Relaxed point defects in Cu4Si5O12 (P-421c)

Each is one defect in a periodic cell, named by the atoms that it adds and removes. Nearby atoms may have rearranged, and its site needn't be the most stable one. Unless it was free, the lattice is the bulk crystal's, which may come from another functional.

Cu in place of one Si atom (Cu17O48Si19, charge -3), loosely relaxed in r2SCAN:
84
Lattice="0 10.2942 -6.2695 10.2942 0 -6.2695 -10.2942 0 -6.2695" pbc="T T T"
Si 0.05 8.236 -16.312
O 0.082 6.692 -15.892
O -1.317 9.009 -15.739
O 1.286 9.007 -15.512
Si -1.822 10.264 -14.868
Cu -0.759 6.124 -14.43
Cu 4.196 9.537 -13.463
O 1.714 4.497 -13.271
Si 3.265 4.884 -13.273
O -1.335 10.055 -13.318
Si -3.355 5.395 -13.202
O -1.77 5.509 -13.03
O -4.109 6.753 -12.717
Cu -7.013 9.56 -12.464
O -3.859 4.144 -12.316
O 3.517 6.179 -12.323
O 4.751 8.52 -12.016
Si 4.879 6.934 -11.849
O 0.548 9.01 -11.77
O -0.565 1.777 -11.684
Cu 0.803 4.103 -11.688
Si -5.371 6.967 -11.715
Cu -0.754 6.106 -11.601
O -5.722 8.517 -11.589
Cu 4.173 9.496 -10.577
O -5.374 3.672 -10.274
O 5.155 3.824 -10.302
O -4.961 6.338 -10.275
O 5.149 6.482 -10.306
Si 0.146 8.544 -10.252
Cu -4.125 0.734 -10.239
Si -0.098 1.973 -10.197
O 0.136 6.919 -10.191
Cu -6.138 9.501 -10.073
O 0.078 3.601 -10.015
O -1.374 9.114 -10.03
O 1.363 1.311 -9.805
Si -5.17 5.008 -9.385
Si 5.145 5.152 -9.38
O 1.203 9.144 -9.206
O -1.154 1.373 -9.09
Si 1.817 0.156 -8.772
Si -1.88 10.038 -8.758
Cu -0.739 6.233 -8.693
O -3.442 0.071 -8.627
O 3.439 0.133 -8.63
Cu -9.564 4.163 -8.562
Cu 0.782 4.229 -8.452
O -3.835 4.813 -8.5
O 3.814 5.137 -8.452
O 6.485 5.139 -8.473
O -6.505 5.23 -8.501
O -1.509 9.226 -7.442
O 1.211 0.505 -7.3
O -1.711 5.726 -7.177
Cu 6.317 0.738 -7.084
Cu -4.307 0.758 -7.125
Si -3.231 5.253 -7.053
O -8.282 0.239 -7.041
Si 3.237 4.846 -6.951
O 1.636 4.729 -6.898
O -6.065 3.687 -6.481
O -4.184 6.444 -6.501
O 3.936 3.464 -6.435
Si 0.054 0.059 -6.269
Cu -0.796 7.186 -6.328
Cu 9.284 0.219 -6.229
O -3.451 3.978 -6.055
O 3.684 6.076 -5.999
O 5.682 1.633 -5.551
O -4.708 1.665 -5.539
Si 5.249 3.177 -5.518
Si -4.826 3.265 -5.53
Cu 0.688 4.284 -5.328
O 0.153 8.432 -5.347
O -0.175 1.262 -5.225
Cu -4.177 0.786 -4.013
O -0.095 3.471 -3.829
Si -0.014 1.852 -3.714
O 1.418 1.437 -3.1
O 3.642 0.028 -2.829
O -1.202 1.227 -2.797
O -3.503 0.011 -2.499
Si 2.111 0.129 -2.357

Cu in place of one Si atom (Cu17O48Si19, charge -2, atomic moments summing to 1 μB), loosely relaxed in r2SCAN:
84
Lattice="0 10.2942 -6.2695 10.2942 0 -6.2695 -10.2942 0 -6.2695" pbc="T T T"
Si -0.032 8.242 -16.412
O 0.011 6.686 -16.067
O -1.427 8.952 -15.882
O 1.165 9.078 -15.655
Si -1.827 10.264 -15.026
O 3.44 10.189 -14.869
Cu -0.804 6.074 -14.585
O -1.302 10.12 -13.484
Cu 4.198 9.406 -13.377
O 1.695 4.642 -13.301
Si 3.267 4.937 -13.264
Si -3.332 5.29 -13.226
O 8.61 10.168 -13.238
O -1.739 5.432 -13.136
O -4.074 6.671 -12.776
Cu -6.942 9.508 -12.489
Cu -10.219 10.271 -12.537
O 3.591 6.166 -12.251
O -3.812 4.094 -12.248
O 0.059 1.769 -11.858
O 4.806 8.509 -11.879
Cu 0.747 4.086 -11.779
Si 4.962 6.918 -11.794
Si -5.308 6.979 -11.765
O -5.561 8.559 -11.664
Cu -0.847 6.073 -11.644
O 0.232 9.02 -11.629
Cu 4.209 9.467 -10.431
Si 0.089 1.969 -10.276
O -5.441 3.74 -10.258
O 5.035 3.765 -10.322
O -4.926 6.373 -10.306
O 5.297 6.422 -10.285
Cu -4.211 0.814 -10.222
O 0.058 3.594 -10.071
O -0.159 6.92 -10.15
Si 0.014 8.529 -10.087
Cu -6.095 9.41 -10.097
O 1.479 1.392 -9.596
O -1.326 9.224 -9.495
O -1.13 1.274 -9.431
Si -5.166 5.07 -9.381
Si 5.152 5.083 -9.39
O 1.29 8.934 -9.184
O -3.434 0.134 -8.684
Si 1.835 0.089 -8.71
Cu -0.887 6.13 -8.652
Cu -9.473 4.199 -8.61
Si 2.065 10.288 -8.627
Cu 0.785 4.263 -8.533
O -3.827 4.834 -8.505
O 6.471 4.942 -8.465
O 3.814 5.211 -8.486
O -6.47 5.343 -8.466
O 1.278 0.304 -7.194
Cu -4.283 0.765 -7.154
Cu 6.095 0.81 -7.061
O -1.69 5.532 -7.077
O -8.394 0.036 -7.007
O 1.629 4.844 -6.995
Si 3.233 4.949 -6.989
Si -3.26 5.198 -7.023
O -6.163 3.644 -6.521
O 3.93 3.577 -6.451
O -4.118 6.472 -6.499
Si -0.016 0.045 -6.262
Cu -0.743 6.943 -6.26
O -3.562 3.932 -6.049
O 3.675 6.177 -6.025
O -4.806 1.609 -5.571
O 5.505 1.657 -5.508
Si -4.941 3.212 -5.55
Si 5.196 3.229 -5.492
O 0.112 8.406 -5.489
Cu 0.739 4.334 -5.43
O -0.249 1.298 -5.274
Cu -4.236 0.798 -4.012
O 0.097 3.497 -3.9
Si -0.044 1.891 -3.764
O 1.277 1.239 -3.085
O -1.326 1.509 -2.85
O 3.625 0.005 -2.682
O -3.573 0.15 -2.436
Si -1.945 0.103 -2.248

Si in place of one O atom (Cu16O47Si21, charge +2), loosely relaxed in r2SCAN:
84
Lattice="0 10.2942 -6.2695 10.2942 0 -6.2695 -10.2942 0 -6.2695" pbc="T T T"
O -0.387 6.933 -16.442
Si -0.035 8.518 -16.436
O -1.34 9.399 -16.013
O 1.18 8.879 -15.413
Cu -0.97 6.123 -14.863
O 3.579 9.981 -14.858
Si 1.98 10.194 -14.871
O -1.21 10.263 -13.524
Cu -6.029 9.436 -13.353
O -1.761 5.562 -13.254
Cu 4.299 9.327 -13.293
Si -3.366 5.244 -13.21
O 1.557 4.588 -13.07
Si 3.17 4.851 -13.137
O -4.191 6.537 -12.682
O -3.714 3.991 -12.227
O 3.569 6.112 -12.189
Si -5.506 6.933 -11.812
Si 4.941 6.894 -11.766
O -5.639 8.542 -11.788
Cu -0.897 6.089 -11.698
O 4.766 8.496 -11.722
O -9.908 9.009 -11.655
O 0.167 9.016 -11.69
O 0.049 1.399 -11.642
Cu 0.701 3.979 -11.455
O -5.516 3.748 -10.307
O 5.064 3.681 -10.269
O -5.315 6.402 -10.291
O 5.407 6.35 -10.317
Cu -4.232 0.953 -10.247
Si 0.363 1.957 -10.155
Si -1.233 4.254 -10.155
O -0.198 6.906 -10.163
Si -0.004 8.529 -10.16
Cu -6.029 9.376 -10.193
Cu 4.31 9.396 -10.191
O 1.648 1.176 -9.572
O -1.333 9.215 -9.538
Si 5.164 5.04 -9.408
Si -5.356 5.065 -9.383
O 1.296 8.932 -9.285
O -0.98 1.686 -9.247
Cu 0.836 4.076 -8.99
Si -1.75 0.299 -8.737
O -3.346 0.489 -8.701
O 3.606 10.149 -8.664
O -3.933 4.936 -8.591
O 3.757 5.238 -8.631
Cu -0.901 6.038 -8.636
Cu -9.485 4.254 -8.499
O 6.441 4.884 -8.432
O -6.625 5.164 -8.381
O 1.584 4.609 -7.293
O -8.837 0.246 -7.213
O 1.445 0.255 -7.118
Cu -4.178 0.886 -7.098
Cu 6.05 0.885 -7.068
Si 3.178 4.94 -7.148
Si -3.394 5.232 -7.084
O -1.787 5.538 -7.076
O -1.21 10.197 -7.104
O 3.999 3.664 -6.562
O -4.19 6.543 -6.569
O -6.342 3.515 -6.374
Si -10.127 0.046 -6.276
Si 0.071 0.093 -6.282
O 3.464 6.223 -6.188
O -3.726 3.953 -6.145
Cu 0.803 4.252 -5.62
O -4.773 1.565 -5.491
O 5.359 1.645 -5.534
Si -5.012 3.165 -5.514
Si 5.174 3.252 -5.528
Cu -0.983 6.125 -5.488
O -0.14 1.403 -5.365
Cu -4.174 0.81 -3.912
Si 0.175 1.97 -3.877
O 0.334 3.586 -3.923
O 1.551 1.256 -3.375
O -1.041 1.534 -2.889
Si 1.995 0.006 -2.447
Si -1.76 0.181 -2.333
O -3.37 0.309 -2.321

Si in place of one O atom (Cu16O47Si21, charge -2), loosely relaxed in r2SCAN:
84
Lattice="0 10.2942 -6.2695 10.2942 0 -6.2695 -10.2942 0 -6.2695" pbc="T T T"
O 0.019 8.794 -17.867
O -0.239 6.635 -16.426
Si -0.207 8.241 -16.356
O -1.608 8.876 -15.795
O 1.018 8.61 -15.353
Si 1.712 10.039 -14.979
O 3.331 9.914 -14.919
Si -2.001 10.159 -14.866
Cu -0.776 5.882 -14.839
O 1.939 5.04 -13.715
Si 3.488 5.315 -13.496
Si -3.177 5.37 -13.397
O -1.483 9.891 -13.351
O -1.594 5.381 -13.295
Cu -6.107 9.357 -13.278
Cu 4.187 9.491 -13.329
O -3.816 6.807 -12.929
O 6.338 6.755 -12.705
O -3.755 4.171 -12.464
Si 10.056 10.088 -12.54
Si -0.114 10.184 -12.533
O 3.73 6.51 -12.418
Cu 1.277 4.281 -12.095
O -6.252 6.307 -12.096
Si -4.904 7.148 -11.784
Si 5.069 7.19 -11.797
O 4.901 8.803 -11.75
O -0.617 1.07 -11.659
O -5.247 8.733 -11.735
O 0.221 8.896 -11.635
Cu -0.872 5.16 -11.446
O 4.894 4.04 -10.365
O -4.377 6.603 -10.351
O -5.153 4.002 -10.273
O 5.26 6.666 -10.274
O -0.954 6.888 -10.265
Si -0.087 1.68 -10.211
Si 0.419 3.853 -10.153
Si -0.415 8.343 -10.223
Cu -6.039 9.414 -10.187
Cu -4.284 0.896 -10.112
Cu 4.16 9.406 -10.143
O 1.258 0.743 -9.875
O -1.667 9.37 -9.884
Si -4.837 5.35 -9.437
Si 5.165 5.309 -9.394
O -1.249 1.173 -9.139
O 0.789 8.668 -9.132
Cu -0.9 5.261 -8.991
Cu -9.215 4.196 -8.805
O -3.614 0.097 -8.566
O 6.706 0.421 -8.642
O 6.581 5.091 -8.645
O -6.168 5.79 -8.642
O 3.236 9.712 -8.562
Si 1.633 9.954 -8.624
O -3.678 4.99 -8.399
O 3.982 5.485 -8.313
Cu 1.142 4.322 -8.164
O 1.142 0.184 -7.25
O -1.49 9.822 -7.278
Cu -4.335 0.94 -7.06
O -1.58 5.699 -7.125
Cu 6.026 0.987 -7.012
Si -3.132 5.426 -6.939
Si 3.424 5.177 -6.816
O -5.995 3.991 -6.703
O 1.837 5.26 -6.658
O 3.979 3.707 -6.357
O -3.506 4.211 -5.904
Si -4.941 3.513 -5.564
O -4.837 1.896 -5.543
Si 5.316 3.392 -5.491
Cu -0.799 6.03 -5.526
O 5.557 1.796 -5.406
Cu 0.995 4.272 -5.354
O -0.355 1.198 -5.337
Cu -4.339 1.052 -3.958
Si 0.036 1.738 -3.861
O 0.302 3.316 -3.946
O 1.354 0.92 -3.354
O -1.165 1.479 -2.79
Si -1.995 0.116 -2.437
O 1.117 0.038 -0.862

Si in place of one O atom (Cu16O47Si21, charge +1, atomic moments summing to 0.8 μB), loosely relaxed in r2SCAN:
84
Lattice="0 10.2942 -6.2695 10.2942 0 -6.2695 -10.2942 0 -6.2695" pbc="T T T"
O -0.358 6.92 -16.438
Si -0.03 8.509 -16.435
O -1.346 9.373 -16.014
O 1.175 8.896 -15.411
Cu -0.963 6.128 -14.857
O 3.573 10.003 -14.854
Si 1.979 10.213 -14.874
O -1.21 10.254 -13.53
Cu -6.027 9.436 -13.353
O -1.765 5.571 -13.254
Cu 4.293 9.332 -13.293
Si -3.364 5.255 -13.21
O 1.56 4.591 -13.079
Si 3.167 4.857 -13.136
O -4.187 6.548 -12.682
O -3.719 4.006 -12.228
O 3.561 6.115 -12.183
Si -5.498 6.95 -11.806
Si 4.932 6.905 -11.766
O -5.629 8.553 -11.782
Cu -0.892 6.055 -11.678
O 4.758 8.5 -11.72
O -9.904 8.989 -11.658
O 0.174 9.021 -11.696
O 0.051 1.365 -11.644
Cu 0.662 3.937 -11.501
Cu -4.219 0.951 -10.252
O 5.054 3.693 -10.27
O -5.517 3.758 -10.306
O -5.305 6.406 -10.289
O 5.405 6.357 -10.319
Si 0.352 1.966 -10.167
Si -1.214 4.185 -10.164
O -0.194 6.909 -10.169
Si -0.003 8.524 -10.168
Cu -6.034 9.393 -10.188
Cu 4.312 9.406 -10.19
O 1.643 1.192 -9.575
O -1.33 9.221 -9.552
Si 5.162 5.049 -9.408
Si -5.351 5.072 -9.379
O -0.985 1.657 -9.259
O 1.296 8.932 -9.295
Cu 0.811 4.069 -8.961
Si -1.756 0.282 -8.744
O -3.348 0.471 -8.702
Cu -0.896 5.977 -8.662
O 3.606 10.158 -8.663
O -3.935 4.939 -8.582
O 3.763 5.252 -8.62
Cu -9.488 4.254 -8.501
O 6.438 4.893 -8.432
O -6.621 5.173 -8.378
O 1.595 4.623 -7.276
O -8.843 0.237 -7.224
O 1.437 0.277 -7.122
Cu -4.179 0.889 -7.101
Cu 6.051 0.887 -7.066
Si 3.184 4.95 -7.139
Si -3.394 5.243 -7.076
O -1.798 5.556 -7.064
O -1.207 10.17 -7.11
O 4.003 3.671 -6.558
O -4.204 6.55 -6.571
O -6.343 3.521 -6.374
Si -10.126 0.024 -6.282
Si 0.067 0.097 -6.286
O 3.475 6.231 -6.179
O -3.731 3.965 -6.137
Cu 0.823 4.258 -5.601
O -4.778 1.573 -5.492
O 5.363 1.653 -5.531
Si -5.014 3.167 -5.513
Si 5.18 3.255 -5.525
Cu -0.975 6.122 -5.483
O -0.152 1.4 -5.36
Cu -4.169 0.816 -3.912
Si 0.174 1.967 -3.874
O 0.328 3.58 -3.919
O 1.554 1.255 -3.382
O -1.032 1.531 -2.875
Si 2 0.002 -2.455
Si -1.763 0.176 -2.335
O -3.367 0.306 -2.319

Si in place of one O atom (Cu16O47Si21, charge -1, atomic moments summing to 0.7 μB), loosely relaxed in r2SCAN:
84
Lattice="0 10.2942 -6.2695 10.2942 0 -6.2695 -10.2942 0 -6.2695" pbc="T T T"
O 0.001 8.811 -17.892
O -0.163 6.668 -16.415
Si -0.19 8.276 -16.374
O -1.6 8.88 -15.808
O 1.033 8.724 -15.413
Si 1.733 10.121 -14.96
Cu -0.749 5.886 -14.867
O 3.348 9.968 -14.925
Si -2.014 10.151 -14.876
O 1.957 5.023 -13.709
Si 3.51 5.298 -13.493
Si -3.17 5.321 -13.389
O -1.464 9.894 -13.376
O -1.576 5.35 -13.341
Cu -6.108 9.33 -13.293
Cu 4.185 9.483 -13.333
O -3.802 6.763 -12.929
O 6.337 6.729 -12.712
Si 10.056 10.114 -12.549
Si -0.118 10.181 -12.527
O -3.661 4.142 -12.382
O 3.735 6.464 -12.384
Cu 1.203 4.348 -12.119
O -6.256 6.306 -12.128
Si -4.9 7.136 -11.796
Si 5.078 7.165 -11.787
O 4.888 8.773 -11.756
O -0.548 1.11 -11.655
O -5.241 8.719 -11.743
O 0.176 8.875 -11.629
Cu -0.824 5.437 -11.519
O 4.865 4.012 -10.382
O -4.372 6.584 -10.367
O -5.156 3.99 -10.262
O 5.305 6.63 -10.271
Si -0.125 1.719 -10.189
Si 0.292 3.939 -10.191
O -0.995 6.898 -10.236
Si -0.431 8.365 -10.199
Cu -6.035 9.42 -10.195
Cu 4.124 9.38 -10.162
Cu -4.312 0.841 -10.103
O 1.276 0.94 -9.761
O -1.679 9.363 -9.84
Si -4.818 5.34 -9.438
Si 5.156 5.27 -9.403
O -1.299 1.194 -9.161
O 0.779 8.63 -9.118
Cu -0.903 5.418 -8.939
Cu -9.184 4.182 -8.81
O -3.627 0.05 -8.563
O 6.678 0.422 -8.638
O 6.538 5.002 -8.604
O -6.135 5.785 -8.623
O 3.223 9.686 -8.572
Si 1.626 9.934 -8.631
O -3.624 4.994 -8.423
O 3.936 5.46 -8.359
Cu 1.054 4.392 -8.202
O -1.515 9.878 -7.253
O 1.166 0.178 -7.206
Cu -4.343 0.902 -7.066
O -1.568 5.648 -7.062
Cu 6.002 0.977 -7.003
Si -3.135 5.399 -6.928
Si 3.462 5.154 -6.836
O -6.012 3.951 -6.712
O 1.872 5.147 -6.689
O 4.074 3.706 -6.399
O -3.523 4.179 -5.915
O -4.855 1.862 -5.555
Si -4.954 3.474 -5.574
Si 5.363 3.37 -5.471
Cu -0.76 6.014 -5.481
O 5.564 1.772 -5.383
O -0.379 1.194 -5.338
Cu 1.038 4.245 -5.331
Cu -4.34 1.048 -3.963
Si 0.017 1.73 -3.862
O 0.315 3.304 -3.936
O 1.32 0.881 -3.371
O -1.193 1.496 -2.798
Si -2.023 0.141 -2.421
O 1.111 0.043 -0.878

Si in place of one Cu atom (Cu15O48Si21, charge +1), loosely relaxed in r2SCAN:
84
Lattice="0 10.2942 -6.2695 10.2942 0 -6.2695 -10.2942 0 -6.2695" pbc="T T T"
O -0.318 6.871 -16.47
Si -0.023 8.465 -16.423
O -1.352 9.327 -16.028
O 1.15 8.843 -15.356
Cu -1.027 6.147 -14.925
O 3.52 10.027 -14.804
Si 1.923 10.191 -14.842
O -1.257 10.185 -13.543
O -1.874 5.762 -13.336
Cu -6.034 9.445 -13.318
Cu 4.285 9.372 -13.263
Si -3.427 5.33 -13.212
Si 3.258 4.865 -13.127
O 1.623 4.592 -12.994
O -4.248 6.609 -12.66
O -3.678 4.086 -12.193
O 3.636 6.139 -12.216
Si 0.225 4.081 -12.119
Cu -0.946 6.102 -11.751
Si 5.001 6.935 -11.757
O -0.028 1.286 -11.701
Si -5.52 6.999 -11.736
O 4.816 8.527 -11.719
O -5.648 8.602 -11.718
O 0.129 8.938 -11.712
O -9.853 8.948 -11.629
O 0.634 3.448 -10.518
Cu -4.213 0.959 -10.266
O 4.959 3.732 -10.261
O -5.506 3.784 -10.309
O 5.374 6.384 -10.286
Si 0.28 1.842 -10.221
O -5.287 6.439 -10.228
O -0.218 6.803 -10.195
Si -0.018 8.421 -10.183
Cu 4.338 9.407 -10.178
Cu -6.072 9.423 -10.129
O 1.57 1.13 -9.586
O -1.343 9.118 -9.559
Si -5.355 5.078 -9.361
Si 5.08 5.081 -9.382
O -1.009 1.62 -9.271
O 1.296 8.833 -9.331
Si -1.777 0.247 -8.762
Cu 0.959 4.274 -8.818
Si 1.975 10.206 -8.754
O -3.372 0.43 -8.712
O 3.694 5.322 -8.575
Cu -0.893 6.046 -8.629
O 3.58 10.102 -8.648
Cu -9.562 4.203 -8.452
O -3.984 4.91 -8.512
O 6.343 4.898 -8.401
O -6.679 5.156 -8.405
O 1.367 0.267 -7.098
Cu -4.171 0.889 -7.095
Cu 6.079 0.889 -7.076
O 1.587 4.693 -7.112
Si 3.177 5.007 -7.063
O -1.749 5.458 -7.101
O -1.26 9.984 -7.088
Si -3.352 5.227 -7.049
O 4.051 3.734 -6.555
O -4.103 6.567 -6.519
O -6.277 3.52 -6.409
Si -0.003 0.031 -6.274
Si 0.127 10.218 -6.301
O 3.453 6.273 -6.086
O -3.696 3.995 -6.046
O 5.425 1.706 -5.553
O -4.732 1.592 -5.466
Si -4.985 3.181 -5.473
Si 5.228 3.304 -5.526
Cu 0.807 4.202 -5.487
Cu -0.939 6.071 -5.518
O -0.271 1.305 -5.317
Cu -4.157 0.798 -3.895
Si 0.124 1.857 -3.845
O 0.268 3.473 -3.849
O 1.534 1.154 -3.43
O -1.028 1.407 -2.791
Si -1.787 0.043 -2.313
O -3.389 0.204 -2.317
O 1.377 0.165 -1.006
